Relaxed structures from a DFT study of these cases:
- an O vacancy with added H near the interface of amorphous Al2O3 on bixbyite In2O3(001)
- an O vacancy near the interface of amorphous Al2O3 on bixbyite In2O3(001)

They can include metastable forms and reference structures, such as a clean host or a free molecule. Learned potentials proposed many of the starting structures, and made any amorphous part.

A periodic cell (Al44In48O138), relaxed in r2SCAN:
230
Lattice="10.1571 0 0 0 10.1571 0 0 0 26.5713" pbc="T T T"
O 6.613 3.983 0.11
O 2.013 4.521 0.202
O 3.898 9.376 0.319
In 2.667 7.692 0.916
In 0.126 4.904 1.007
In 7.918 2.637 1.145
In 2.741 2.721 1.127
In 7.613 7.688 1.129
In 0.228 9.773 1.063
In 5.295 0.498 1.248
In 5.358 5.356 1.163
O 9.336 1.184 2.097
O 1.198 6.372 2.123
O 6.325 9.038 2.123
O 4.262 3.927 2.174
O 4.033 6.715 2.234
O 1.732 9.107 2.407
O 3.683 1.273 2.523
O 8.802 4.106 2.483
O 6.788 6.275 2.496
O 9.082 8.6 2.453
O 6.529 1.679 2.617
O 1.403 3.492 2.557
In 2.711 5.101 3.133
In 7.85 0.075 3.318
In 0.489 7.722 3.629
In 5.491 7.715 3.631
In 10.007 2.663 3.679
In 4.951 2.614 3.751
In 2.661 0.126 3.978
In 7.834 5.215 4.032
O 2.192 6.626 4.651
O 1.359 1.701 4.843
O 6.47 3.671 4.782
O 1.378 5.386 4.832
O 9.145 6.805 4.848
O 4.016 8.711 4.768
O 6.79 9.175 4.836
O 8.756 1.24 4.861
O 3.734 4.085 4.902
O 6.341 6.449 5.204
O 1.236 9.099 5.222
O 4.089 1.307 5.272
O 9.163 3.974 5.297
In 0.141 0.492 6.234
In 2.68 2.699 6.21
In 7.739 2.657 6.215
In 5.247 4.936 6.164
In 7.758 7.803 6.194
In 5.239 9.95 6.19
In 2.669 7.854 6.318
In 10.153 5.479 6.399
O 6.311 1.357 7.17
O 4.078 6.369 7.246
O 9.168 9.12 7.204
O 1.303 4.004 7.315
O 6.712 4.139 7.546
O 1.706 1.262 7.593
O 8.647 6.378 7.609
O 1.289 6.804 7.625
O 6.401 8.741 7.625
O 3.661 9.215 7.587
O 9.093 1.728 7.655
In 7.72 0.182 8.421
In 2.642 5.273 8.494
In 5.454 2.741 8.736
In 0.474 2.675 8.81
In 4.867 7.802 8.788
In 9.912 7.806 8.791
In 2.656 0.177 9.135
In 7.706 5.247 9.13
O 6.727 1.325 9.921
O 3.954 1.768 9.949
O 9.087 3.684 9.88
O 6.393 6.843 9.883
O 1.306 8.761 9.9
O 1.688 4.149 10.043
O 3.607 6.421 9.998
O 8.688 9.238 9.965
O 6.322 4.077 10.318
O 4.07 9.176 10.341
O 1.222 1.371 10.39
O 9.166 6.452 10.354
In 5.176 0.562 11.331
In 7.753 2.727 11.276
In 0.109 4.902 11.336
In 5.226 5.624 11.318
In 2.663 7.849 11.335
In 7.708 7.809 11.316
In 0.089 10.008 11.33
In 2.644 2.7 11.394
O 4.112 4.058 12.202
O 6.261 9.159 12.248
O 9.153 1.393 12.389
O 1.216 6.451 12.368
O 6.401 1.839 12.635
O 6.787 6.383 12.644
O 8.732 4.132 12.668
O 4.01 6.9 12.717
O 9.077 8.782 12.676
O 1.662 9.22 12.679
O 1.341 3.674 12.806
O 3.605 1.334 12.874
In 7.649 0.16 13.44
In 2.715 5.294 13.418
In 0.393 7.761 13.828
In 9.966 2.748 13.949
In 4.919 2.78 13.859
In 5.497 7.768 13.958
In 7.875 5.334 14.186
In 2.541 0.1 14.299
O 3.879 4.327 14.848
O 8.926 6.998 14.919
O 6.966 8.986 14.893
O 4.141 9.083 15.028
O 1.062 1.454 15.122
O 6.725 3.599 15.085
O 8.678 1.147 15.21
O 5.8 1.285 15.189
O 6.111 6.181 15.294
O 2.118 6.316 15.264
O 9.361 4.188 15.39
O 1.105 8.943 15.454
Al 7.255 2.031 15.792
Al 7.991 8.103 15.95
Al 4.766 0.203 16.081
Al 10.135 0.206 16.116
O 3.342 1.22 16.321
Al 6.008 4.744 16.258
Al 3.097 4.981 16.314
O 1.643 3.925 16.469
Al 1.726 7.36 16.677
Al 1.905 2.134 16.777
Al 0.086 4.805 16.773
O 9.126 9.083 16.931
O 4.641 4.092 17.171
O 0.187 6.534 17.261
O 7.472 4.884 17.381
O 7.049 7.637 17.357
O 5.646 9.981 17.526
O 0.606 1.115 17.563
O 7.333 2.098 17.554
O 3.044 6.251 17.607
O 1.448 8.577 18.001
Al 9.85 8.126 18.342
Al 8.026 3.502 18.424
O 9.796 3.98 18.39
Al 7.471 6.314 18.391
O 2.421 2.808 18.538
Al 5.873 8.426 18.479
Al 4.148 3.213 18.607
Al 6.538 0.862 18.708
O 4.193 8.214 18.954
O 5.95 6.489 19.233
Al 0.735 0.704 19.295
Al 3.806 6.407 19.308
Al 2.586 8.751 19.313
O 5.007 1.812 19.382
O 8.781 6.96 19.427
Al 1.097 3.583 19.487
O 6.833 9.416 19.572
O 9.739 9.506 19.632
O 6.91 3.914 19.704
O 4.209 4.569 19.719
O 2.431 0.275 19.789
O 7.711 1.445 20.022
O 2.197 7.238 20.112
O 0.279 2.17 20.218
O 1.827 4.705 20.643
Al 5.911 5.272 20.605
Al 8.224 9.856 20.661
Al 3.951 0.994 20.774
Al 6.514 2.557 20.914
O 4.393 6.337 21.198
Al 8.516 6.812 21.236
Al 1.566 6.299 21.449
O 3.111 2.411 21.538
Al 3.64 4.203 21.503
O 5.575 1.193 21.727
Al 9.338 2.274 21.658
O 7.271 5.705 21.682
O 5.457 3.912 21.783
O 7.868 8.392 21.792
O 3.75 9.464 21.757
O 10.012 6.153 21.948
O 9.16 0.534 22.038
O 7.809 2.978 22.075
Al 4.02 7.708 22.223
O 0.244 3.376 22.596
O 2.371 7.285 22.741
Al 1.928 2.788 22.938
O 1.486 0.916 22.951
Al 6.929 4.208 23.076
O 2.833 4.449 23.084
Al 2.937 10.119 23.175
Al 0.004 0.024 23.399
Al 9.965 4.965 23.369
Al 6.946 8.281 23.352
Al 5.735 1.153 23.474
O 5.229 7.738 23.522
O 0.128 8.517 23.924
O 6.904 9.997 23.992
O 4.109 0.88 24.101
O 6.187 2.697 24.149
O 8.437 4.663 24.12
O 6.127 5.371 24.139
O 7.973 7.346 24.409
O 0.894 5.822 24.495
Al 1.766 7.606 24.473
O 2.543 9.247 24.599
O 1.734 2.985 24.709
O 9.496 0.99 24.783
Al 4.878 6.341 24.899
Al 2.461 4.774 25.035
Al 7.511 5.762 25.241
O 3.164 6.725 25.319
Al 7.931 0.308 25.388
Al 9.469 7.732 25.38
Al 0.483 2.147 25.597
Al 5.372 3.188 25.628
O 4.258 4.565 25.564
Al 3.251 0.37 25.723
O 6.088 6.72 26.264
O 0.909 8.011 26.288
O 8.63 9.1 26.304
O 4.272 1.909 26.41
O 1.611 1.042 26.527
O 6.95 1.147 26.515
O 8.827 6.295 26.508
O 9.615 3.15 26.552
